Relaxed structures from a DFT study of B on C's site in SiC (P63mc); 4H polytype, on the C site with 4 Si at 1.89 Å

They can include metastable forms, forms that only their symmetry keeps from distorting, and reference structures, such as a clean host or a free molecule. Many lattices were held, and may come from another functional. Learned potentials proposed many of the starting structures, and made any amorphous part.

A supercell with the defect (1 B, 79 C and 80 Si atoms, charge -1), relaxed in r2SCAN:
160
Lattice="-6.1558 10.6622 0 7.6948 -2.6655 -10.0772 -12.3116 -5.3311 0" pbc="T T T"
Si -3.075 -5.33 -10.076
Si 0.006 -5.328 -10.073
Si -1.534 -2.663 -10.074
Si 4.612 -2.662 -10.071
Si 0 -0.007 -10.073
Si 3.078 -0.007 -10.071
Si 6.155 -0.001 -10.075
Si -4.614 2.668 -10.076
Si -3.083 5.334 -10.073
Si -0.002 5.332 -10.076
C -6.156 -5.33 -8.187
C -3.082 -5.333 -8.189
C -7.693 -2.654 -8.19
C -4.629 -2.665 -8.19
C -1.572 -2.668 -8.188
B 1.539 -2.665 -8.184
C 4.649 -2.666 -8.185
C -9.234 -0.001 -8.189
C -6.154 0.004 -8.191
C -3.078 0.001 -8.189
C -0.013 0.026 -8.187
C 3.092 0.029 -8.185
C -10.761 2.665 -8.188
C -7.697 2.656 -8.19
C -4.615 2.667 -8.188
C -1.538 2.667 -8.189
C 1.538 2.668 -8.188
C -6.174 5.305 -8.188
C -3.061 5.308 -8.187
C 0.003 5.331 -8.188
Si -4.618 -6.22 -7.559
Si -6.162 -3.553 -7.56
Si -3.089 -3.552 -7.561
Si -0.019 -3.564 -7.551
Si -7.692 -0.884 -7.56
Si -4.617 -0.888 -7.561
Si -1.534 -0.892 -7.561
Si 1.538 -0.868 -7.551
Si 4.611 -0.891 -7.559
Si -9.231 1.774 -7.56
Si -6.153 1.78 -7.561
Si -3.077 1.778 -7.561
Si -0.006 1.78 -7.56
Si 3.083 1.785 -7.56
Si -7.698 4.434 -7.561
Si -1.539 4.437 -7.56
Si 1.538 4.441 -7.56
Si -4.617 4.451 -7.561
Si 0.01 7.111 -7.559
Si -3.06 7.099 -7.55
C -7.698 -6.22 -5.66
C -6.159 -3.553 -5.664
C -3.084 -3.554 -5.665
C -9.234 -3.549 -5.664
C -10.774 -0.889 -5.665
C -7.694 -0.886 -5.666
C -4.617 -0.888 -5.667
C -1.537 -0.89 -5.662
C -12.307 1.777 -5.661
C -9.233 1.776 -5.664
C -6.155 1.779 -5.667
C -3.078 1.778 -5.664
C -0.003 1.78 -5.661
C -10.775 4.442 -5.663
C -7.699 4.44 -5.665
C -4.618 4.448 -5.662
C -1.538 4.441 -5.661
C 1.538 -0.867 -5.639
C -6.176 7.098 -5.639
C -3.06 7.099 -5.638
Si -4.618 7.997 -5.06
Si -9.237 -5.327 -5.034
Si -6.159 -5.332 -5.04
Si -7.697 -2.664 -5.042
Si -4.617 -2.666 -5.042
Si -1.541 -2.669 -5.034
Si -9.235 -0.001 -5.043
Si -6.154 0.003 -5.041
Si -3.074 -0.002 -5.043
Si 0.002 0.003 -5.034
Si -13.849 2.662 -5.034
Si -10.771 2.665 -5.039
Si -7.694 2.668 -5.042
Si -4.616 2.671 -5.043
Si -1.539 2.667 -5.038
Si 1.538 2.666 -5.04
Si -9.234 5.332 -5.041
Si -6.16 5.332 -5.034
Si -3.075 5.334 -5.034
Si 0 5.331 -5.04
C -10.773 -2.666 -3.15
C -7.697 -2.667 -3.157
C -4.615 -2.667 -3.158
C -12.312 -0.001 -3.151
C -9.237 -0.003 -3.158
C -6.156 0 -3.157
C -3.075 -0.002 -3.158
C -10.771 2.666 -3.15
C -7.694 2.667 -3.158
C -4.617 2.668 -3.157
C -12.31 5.332 -3.151
C -9.233 5.331 -3.152
C -4.617 7.996 -3.155
C -9.23 -5.329 -3.144
C -0.003 0.002 -3.144
C -13.846 2.668 -3.144
C -1.54 2.665 -3.149
C -6.157 5.326 -3.144
C -3.078 5.327 -3.144
C -7.699 7.998 -3.144
Si -10.772 -4.444 -2.518
Si -7.693 -4.442 -2.516
Si -12.312 -1.778 -2.518
Si -9.232 -1.777 -2.519
Si -6.155 -1.783 -2.527
Si -3.08 -1.776 -2.517
Si -13.851 0.889 -2.518
Si -10.772 0.887 -2.519
Si -7.699 0.89 -2.527
Si -4.611 0.891 -2.527
Si -1.54 0.887 -2.515
Si -15.391 3.552 -2.521
Si -12.309 3.555 -2.516
Si -9.231 3.554 -2.519
Si -6.155 3.55 -2.517
Si -3.079 3.553 -2.515
Si -10.771 6.221 -2.519
Si -7.694 6.219 -2.518
Si -4.617 6.22 -2.521
Si -6.154 8.884 -2.52
C -6.155 -1.791 -0.652
C -7.707 0.895 -0.653
C -4.603 0.896 -0.651
C -10.77 -4.442 -0.623
C -12.311 -1.778 -0.624
C -9.232 -1.777 -0.625
C -13.85 0.889 -0.624
C -10.774 0.888 -0.626
C -1.537 0.888 -0.622
C -15.389 3.552 -0.625
C -12.309 3.555 -0.623
C -9.232 3.555 -0.626
C -6.155 3.551 -0.623
C -3.077 3.555 -0.622
C -13.849 6.218 -0.624
C -10.77 6.22 -0.626
C -7.694 6.219 -0.623
C -4.617 6.219 -0.624
C -9.235 8.887 -0.622
C -6.155 8.885 -0.623
Si -12.31 -5.331 0.001
Si -12.312 0 0
Si -6.156 0 -0.016
Si -13.849 2.667 -0.001
Si -10.77 2.665 0.001
Si -15.388 5.33 0
Si -9.234 5.33 0.001
Si -6.157 5.328 0.001
Si -3.078 5.331 0
Si -4.617 7.995 -0.001
